Relaxed surfaces of LaAg2Bi2 (P4/nmm)

Miller indices refer to the conventional cell with roughly a = 4.8 Å, c = 12.0 Å. A slab's termination, or an adsorbate's site, needn't be the most stable one. Unless it was free, the lattice is the bulk crystal's, which may come from another functional.

A (001) slab (4 Ag, 4 Bi and 2 La atoms), relaxed in r2SCAN+rVV10 with the first 3 atoms held:
10
Lattice="4.8293 0 0 0 4.8293 0 0 0 25.9396" pbc="T T F"
Bi 1.207 1.207 12.328
La 3.622 3.622 13.659
Ag 1.207 1.207 15.009
La 1.207 1.207 8.687
Bi 3.622 3.622 8.729
Ag 3.622 1.207 10.783
Ag 1.207 3.622 10.783
Bi 3.622 1.207 16.495
Bi 1.207 3.622 16.495
Ag 3.622 3.622 18.024

A (103) slab (32 Ag, 32 Bi and 16 La atoms), relaxed in r2SCAN+rVV10 with the first 30 atoms held:
80
Lattice="9.6586 0 0 0 18.591 0 0 0 27.7453" pbc="T T F"
La 3.622 2.649 11.598
La 8.451 2.649 11.598
Bi 3.622 9.237 12.085
Bi 8.451 9.237 12.085
Ag 1.207 18.512 12.058
Ag 6.037 18.512 12.058
Ag 3.622 6.36 12.359
Ag 8.451 6.36 12.359
Bi 1.207 15.655 12.359
Bi 6.037 15.655 12.359
Ag 1.207 4.478 13.873
Ag 6.037 4.478 13.873
Bi 3.622 13.774 13.873
Bi 8.451 13.774 13.873
Bi 1.207 1.6 14.147
Bi 6.037 1.6 14.147
Ag 3.622 10.917 14.174
Ag 8.451 10.917 14.174
La 1.207 8.189 14.634
La 6.037 8.189 14.634
La 3.622 17.476 14.624
La 8.451 17.476 14.624
Bi 3.622 5.474 15.111
Bi 8.451 5.474 15.111
Ag 1.207 14.748 15.085
Ag 6.037 14.748 15.085
Ag 3.622 2.596 15.386
Ag 8.451 2.596 15.386
Bi 1.207 11.892 15.386
Bi 6.037 11.892 15.386
Bi 3.579 4.074 6.881
Ag 8.486 17.375 7.746
Bi 1.224 8.815 8.097
Ag 3.598 1.634 8.472
Bi 6.022 9.021 8.478
Ag 1.234 11.816 8.495
Ag 5.591 3.563 8.729
Bi 8.336 13.127 8.696
Bi 3.736 13.229 8.722
Ag 1.631 3.581 8.819
La 3.646 6.615 9.022
La 1.071 15.601 9.034
La 6.149 15.771 9.066
Bi 0.755 0.834 9.163
Bi 6.45 0.807 9.161
La 8.411 6.914 9.176
Ag 3.493 10.268 9.189
Ag 8.594 10.266 9.18
Bi 3.625 17.991 10.376
Ag 1.238 8.142 10.944
La 6.035 11.498 10.896
Bi 6.096 5.048 11.028
Bi 8.459 17.463 10.993
Bi 1.155 5.161 11.052
Ag 8.451 14.328 11.149
Ag 3.604 14.512 11.137
Ag 6.004 7.939 11.172
La 1.22 11.747 11.623
Ag 6.039 0.631 17.005
Ag 1.216 0.67 17.009
Bi 8.661 9.836 17.033
Bi 3.522 9.978 17.037
La 6.067 4.135 17.24
La 1.169 4.292 17.227
La 3.621 13.574 17.314
La 8.493 13.742 17.328
Ag 8.041 6.996 17.428
Bi 1.248 16.218 17.428
Bi 6.01 16.203 17.436
Ag 3.821 7.022 17.47
Ag 8.461 17.739 17.685
Ag 3.623 17.834 17.718
Ag 6.02 8.843 17.802
Bi 3.608 2.04 18.214
Bi 8.471 1.98 18.197
Ag 6.161 11.681 18.262
Bi 1.099 7.665 18.42
Ag 1.173 11.831 18.417
Bi 5.926 6.582 19.53
Bi 8.745 5.357 19.655

A (111) slab (32 Ag, 32 Bi and 16 La atoms), relaxed in r2SCAN+rVV10 with the first 28 atoms held:
80
Lattice="12.6114 0 0 -3.6986 13.1491 0 0 0 28.7479" pbc="T T F"
Bi 6.983 5.511 12.288
Bi 5.133 12.086 12.288
Bi 3.069 2.637 12.735
Bi 2.145 5.924 12.735
Bi 1.22 9.212 12.735
Bi 0.295 12.499 12.735
Bi 10.843 3.05 13.182
Bi 8.994 9.625 13.182
La 0.385 0.108 13.557
La -1.464 6.683 13.557
Ag 0.708 3.747 13.936
Ag -1.141 10.321 13.936
Ag 9.375 0.863 14.374
Ag 8.451 4.151 14.374
Ag 7.526 7.438 14.374
Ag 6.601 10.725 14.374
Ag 4.506 1.267 14.811
Ag 2.657 7.842 14.811
La 4.829 4.906 15.191
La 2.98 11.48 15.191
Bi 6.983 1.964 15.565
Bi 5.133 8.539 15.565
Bi 2.145 2.377 16.012
Bi 1.22 5.664 16.012
Bi 0.295 8.952 16.012
Bi -0.629 12.239 16.012
Bi 8.994 6.077 16.459
Bi 7.144 12.652 16.459
Bi 9.836 3.586 8.56
Ag 10.861 0.967 8.682
Bi 7.144 8.897 8.668
Bi 4.957 3.012 8.823
Bi 3.206 5.747 8.809
Bi 2.065 9.711 8.834
Ag 8.185 11.498 8.829
Ag 7.75 1.727 8.866
Ag 4.463 8.236 8.885
Bi 1.886 12.936 8.886
La 4.926 11.627 9.042
La 6.934 5.555 9.058
Bi -1.479 6.797 10.126
Bi 0.606 0.293 10.237
Ag 3.343 1.058 10.196
Ag 1.344 7.381 10.35
La 0.25 3.824 10.516
La -1.121 10.224 10.581
Ag 9.571 1.553 11.035
Ag 8.53 7.745 11.025
Ag 9.464 4.594 11.204
Ag 4.446 4.737 11.195
Ag 7.157 10.37 11.189
Ag 2.577 11.308 11.245
La 6.35 1.798 11.901
La 4.593 8.286 12.01
La 9.534 9.877 16.738
La 11.476 3.216 16.847
Ag 8.361 0.42 17.544
Ag -1.061 6.855 17.503
Ag 0.768 0.277 17.553
Ag 6.97 7.793 17.559
Ag 8.255 3.461 17.713
Ag 5.597 10.418 17.722
La 4.964 1.19 18.232
La 2.637 7.939 18.167
Ag 0.172 10.783 18.398
Bi 4.608 4.721 18.51
Ag 1.871 3.956 18.552
Bi 2.995 11.366 18.621
La 9.201 6.537 19.706
La 7.193 12.608 19.69
Bi 0.257 2.002 19.925
Ag 10.075 3.287 19.882
Bi -0.371 5.228 19.862
Ag 5.942 6.665 19.919
Bi -0.55 8.452 19.914
Ag 9.665 9.928 19.863
Bi -1.69 12.417 19.939
Ag 6.964 4.047 20.066
Bi 6.983 9.266 20.079
Bi 7.99 1.428 20.188

A (101) slab (12 Ag, 12 Bi and 6 La atoms), relaxed in r2SCAN+rVV10 with the first 12 atoms held:
30
Lattice="4.8293 0 0 0 12.6114 0 0 0 29.0185" pbc="T T F"
La 1.207 0.385 12.281
La 3.622 6.678 12.276
Bi 3.622 3.069 13.394
Ag 1.207 9.375 13.394
Ag 1.207 4.506 13.989
Bi 3.622 10.843 14.002
Ag 3.622 0.708 15.029
Bi 1.207 6.983 15.016
Bi 1.207 2.145 15.625
Ag 3.622 8.451 15.625
La 3.622 4.829 16.737
La 1.207 11.147 16.742
Bi 3.622 4.539 7.966
La 1.207 2.345 8.402
Ag 1.207 5.923 8.76
Bi 3.622 0.11 9.549
Ag 1.207 11.073 9.815
Ag 3.622 2.807 10.482
Bi 1.207 8.328 10.554
Bi 1.207 4.251 11.127
Ag 3.622 10.058 11.134
Bi 3.622 0.963 17.892
Ag 1.207 7.768 17.885
Ag 1.207 2.407 18.536
Bi 3.622 9.498 18.465
Ag 3.622 6.753 19.204
Bi 1.207 5.104 19.469
Ag 3.622 11.903 20.258
La 3.622 2.87 20.617
Bi 1.207 0.675 21.052
